Relaxed structures from a DFT study of the reaction O-SiHCl2* + H2O → O-SiHCl(OH)* + HCl (co-reactant's ligand exchange; following O-H* + SiHCl3 → O-SiHCl2* + HCl; the grafted Si is bonded to one O of the surface) on amorphous SiO2 with 4.1 OH per nm²

They can include metastable forms and reference structures, such as a clean host or a free molecule. Learned potentials proposed many of the starting structures, and made any amorphous part.

A slab (ClH13O61Si30), relaxed in r2SCAN+rVV10 with the first 34 atoms held:
105
Lattice="12.0481 0 0 -0.1842 12.0409 0 0 0 25" pbc="T T F"
H 6.495 8.504 6
H 1.397 2.37 6.221
H 5.891 4.253 6.189
H 11.44 11.547 6.236
O 0.269 11.59 6.618
O 0.771 2.226 6.933
O 8.161 3.645 7.092
H 10.634 4.226 7.212
Si 6.606 3.958 7.436
Si 6.571 8.685 7.449
Si 0.771 0.764 7.654
O 7.192 10.182 7.744
H 2.94 4.14 7.884
Si 9.444 3.98 8.027
O 5.941 2.668 8.148
O 7.549 7.546 8.092
O 5.076 8.57 8.086
O 2.237 0.405 8.21
O 6.488 5.182 8.481
O 9.145 0.083 8.704
O 11.695 0.874 8.784
O 9.067 5.368 8.81
O 3.884 10.753 8.875
O 9.703 2.679 8.951
Si 7.654 6.183 8.968
Si 7.948 10.878 9
Si 3.326 0.06 9.346
Si 10.2 1.178 9.301
Si 4.285 9.267 9.312
O 8.806 9.659 9.647
O 2.968 8.441 9.835
O 6.863 11.426 10.101
O 5.329 9.28 10.562
O 2.308 11.819 10.685
Si 3.008 4.295 9.332
O 2.999 5.89 9.464
O 4.472 1.165 9.663
Si 5.365 2.519 9.672
O 4.38 3.749 9.987
O 1.802 3.589 10.16
O 7.321 6.429 10.532
Si 2.85 7.021 10.577
O 6.52 2.636 10.826
O 10.343 1.088 10.902
Si 9.204 9.47 11.211
O 1.413 6.791 11.295
O 10.698 9.984 11.47
O 11.73 3.26 11.568
O 4.141 7.026 11.574
Si 1.299 3.306 11.677
O 9.003 7.963 11.719
Si 7.108 11.484 11.703
O 9.044 3.172 11.792
Si 10.451 2.348 11.922
Si 4.963 8.4 11.911
O 7.948 0.863 12.041
Si 7.605 2.438 12.021
Si 7.657 7.083 11.966
Si 2.017 0.282 12.141
O 8.201 10.374 12.103
O 1.957 1.914 12.224
O 0.337 11.785 12.356
O 6.412 8.006 12.488
O 1.687 4.566 12.652
O 5.866 11.301 12.722
Si 1.174 6.115 12.757
O 3.961 9.252 12.846
Si 11.465 10.542 12.774
O 7.937 6.037 13.151
O 0.293 9.29 13.288
O 2.764 11.618 13.27
O 10.721 1.785 13.407
O 11.708 6.148 13.35
O 7.153 2.744 13.553
O 1.972 7.143 13.745
O 10.414 11.159 13.87
Si 3.364 10.269 13.956
Si 10.318 0.619 14.446
Si 1.179 8.444 14.358
Si 5.945 11.258 14.373
H 8 10.377 14.474
Si 8.217 6.401 14.732
O 8.757 0.841 14.779
O 9.692 7.102 14.791
O 6.217 0.721 14.932
Si 7.425 1.781 14.856
Si 11.201 6.592 14.857
O 2.279 9.494 14.886
O 7.126 10.252 14.862
O 4.566 10.669 14.939
H 7.039 8.315 15.126
O 7.1 7.375 15.348
O 0.12 7.8 15.4
O 8.364 5.063 15.599
H 7.661 4.41 15.724
O 11.192 0.785 15.796
O 11.301 5.327 15.879
H 0.13 4.986 16.093
O 7.45 2.676 16.198
H 10.303 3.909 16.459
H 8.328 2.755 16.619
Cl 1.134 2.857 16.594
O 10.156 3.015 16.834
Si 11.368 1.936 16.924
H 11.397 1.307 18.245

A slab (ClH13O61Si30), relaxed in r2SCAN+rVV10 with the first 34 atoms held:
105
Lattice="12.0481 0 0 -0.1842 12.0409 0 0 0 25" pbc="T T F"
H 6.495 8.504 6
H 1.397 2.37 6.221
H 5.891 4.253 6.189
H 11.44 11.547 6.236
O 0.269 11.59 6.618
O 0.771 2.226 6.933
O 8.161 3.645 7.092
H 10.634 4.226 7.212
Si 6.606 3.958 7.436
Si 6.571 8.685 7.449
Si 0.771 0.764 7.654
O 7.192 10.182 7.744
H 2.94 4.14 7.884
Si 9.444 3.98 8.027
O 5.941 2.668 8.148
O 7.549 7.546 8.092
O 5.076 8.57 8.086
O 2.237 0.405 8.21
O 6.488 5.182 8.481
O 9.145 0.083 8.704
O 11.695 0.874 8.784
O 9.067 5.368 8.81
O 3.884 10.753 8.875
O 9.703 2.679 8.951
Si 7.654 6.183 8.968
Si 7.948 10.878 9
Si 3.326 0.06 9.346
Si 10.2 1.178 9.301
Si 4.285 9.267 9.312
O 8.806 9.659 9.647
O 2.968 8.441 9.835
O 6.863 11.426 10.101
O 5.329 9.28 10.562
O 2.308 11.819 10.685
Si 3.008 4.295 9.332
O 2.998 5.89 9.464
O 4.472 1.165 9.663
Si 5.364 2.519 9.672
O 4.38 3.749 9.986
O 1.802 3.588 10.159
O 7.321 6.428 10.532
Si 2.85 7.021 10.577
O 6.52 2.636 10.825
O 10.342 1.089 10.902
Si 9.203 9.471 11.211
O 1.412 6.79 11.294
O 10.697 9.985 11.473
O 11.729 3.261 11.566
O 4.141 7.025 11.573
Si 1.299 3.305 11.676
O 9.003 7.963 11.718
Si 7.108 11.484 11.704
O 9.043 3.173 11.79
Si 10.45 2.35 11.921
Si 4.963 8.4 11.911
O 7.946 0.863 12.043
Si 7.604 2.438 12.02
Si 7.657 7.083 11.966
Si 2.017 0.281 12.142
O 8.2 10.375 12.103
O 1.956 1.913 12.224
O 0.338 11.783 12.359
O 6.411 8.005 12.488
O 1.688 4.566 12.651
O 5.865 11.3 12.722
Si 1.175 6.115 12.756
O 3.961 9.25 12.846
Si 11.462 10.543 12.778
O 7.938 6.037 13.151
O 0.286 9.289 13.296
O 2.764 11.617 13.27
O 10.718 1.789 13.407
O 11.709 6.146 13.35
O 7.154 2.747 13.552
O 1.972 7.144 13.744
O 10.413 11.165 13.874
Si 3.363 10.267 13.956
Si 10.318 0.626 14.448
Si 1.179 8.442 14.36
Si 5.944 11.259 14.374
H 8.007 10.396 14.505
Si 8.219 6.401 14.732
O 8.756 0.845 14.783
O 9.694 7.099 14.792
O 6.215 0.723 14.929
Si 7.422 1.784 14.856
Si 11.204 6.586 14.858
O 2.279 9.492 14.886
O 7.125 10.255 14.867
O 4.566 10.668 14.939
H 7.042 8.316 15.123
O 7.103 7.377 15.348
O 0.124 7.793 15.404
O 8.362 5.062 15.598
H 7.657 4.411 15.724
O 11.192 0.796 15.797
O 11.301 5.318 15.877
H 0.128 4.987 16.11
O 7.442 2.678 16.198
H 10.291 3.905 16.464
H 8.319 2.759 16.621
Cl 1.117 2.85 16.678
O 10.138 3.015 16.846
Si 11.342 1.93 16.947
H 11.332 1.283 18.258

A slab (ClH13O61Si30), relaxed in r2SCAN+rVV10 with the first 34 atoms held:
105
Lattice="12.0481 0 0 -0.1842 12.0409 0 0 0 25" pbc="T T F"
H 6.495 8.504 6
H 1.397 2.37 6.221
H 5.891 4.253 6.189
H 11.44 11.547 6.236
O 0.269 11.59 6.618
O 0.771 2.226 6.933
O 8.161 3.645 7.092
H 10.634 4.226 7.212
Si 6.606 3.958 7.436
Si 6.571 8.685 7.449
Si 0.771 0.764 7.654
O 7.192 10.182 7.744
H 2.94 4.14 7.884
Si 9.444 3.98 8.027
O 5.941 2.668 8.148
O 7.549 7.546 8.092
O 5.076 8.57 8.086
O 2.237 0.405 8.21
O 6.488 5.182 8.481
O 9.145 0.083 8.704
O 11.695 0.874 8.784
O 9.067 5.368 8.81
O 3.884 10.753 8.875
O 9.703 2.679 8.951
Si 7.654 6.183 8.968
Si 7.948 10.878 9
Si 3.326 0.06 9.346
Si 10.2 1.178 9.301
Si 4.285 9.267 9.312
O 8.806 9.659 9.647
O 2.968 8.441 9.835
O 6.863 11.426 10.101
O 5.329 9.28 10.562
O 2.308 11.819 10.685
Si 3.012 4.296 9.33
O 2.998 5.891 9.471
O 4.471 1.167 9.663
Si 5.362 2.519 9.667
O 4.385 3.754 9.986
O 1.811 3.572 10.145
O 7.34 6.415 10.543
Si 2.838 7.023 10.582
O 6.53 2.639 10.805
O 10.357 1.091 10.9
Si 9.193 9.48 11.217
O 1.399 6.79 11.292
O 10.686 9.993 11.476
O 11.748 3.267 11.557
O 4.125 7.036 11.584
O 9.064 3.194 11.74
Si 1.317 3.306 11.668
O 9.005 7.97 11.733
Si 7.108 11.501 11.707
Si 10.464 2.363 11.902
Si 4.957 8.404 11.913
O 7.976 0.876 12.017
Si 7.634 2.449 11.977
Si 7.661 7.09 11.973
Si 2.008 0.282 12.137
O 8.175 10.371 12.101
O 1.967 1.913 12.222
O 0.323 11.799 12.337
O 6.405 7.998 12.481
O 1.72 4.567 12.628
O 5.862 11.383 12.74
Si 1.169 6.102 12.755
Si 11.461 10.553 12.774
O 3.99 9.267 12.87
O 7.942 6.08 13.201
O 0.288 9.309 13.3
O 2.735 11.606 13.271
O 10.697 1.82 13.4
O 11.706 6.101 13.351
O 7.203 2.781 13.507
O 1.956 7.146 13.735
O 10.421 11.184 13.869
Si 3.35 10.271 13.969
Si 10.34 0.645 14.441
Si 1.15 8.43 14.365
Si 5.913 11.374 14.392
O 8.763 0.827 14.781
Si 7.478 1.851 14.827
Si 8.147 6.516 14.765
Si 11.309 6.404 14.932
O 2.275 9.47 14.889
O 7.131 10.424 14.914
O 4.544 10.746 14.938
H 7.998 10.845 14.914
O 6.228 0.836 14.962
O 9.727 6.662 15.017
H 7.315 8.713 15.002
O 7.309 7.776 15.266
O 0.074 7.766 15.377
O 7.524 5.329 15.725
O 11.23 0.825 15.77
H 7.558 3.778 15.938
O 11.785 5.204 15.879
O 7.692 2.807 16.104
H 11.173 4.523 16.208
H 6.882 5.698 16.34
H 9.335 2.989 16.711
O 10.301 3.089 16.863
Si 11.164 1.732 17.122
H 0.469 2.119 17.519
Cl 10.279 0.603 18.573
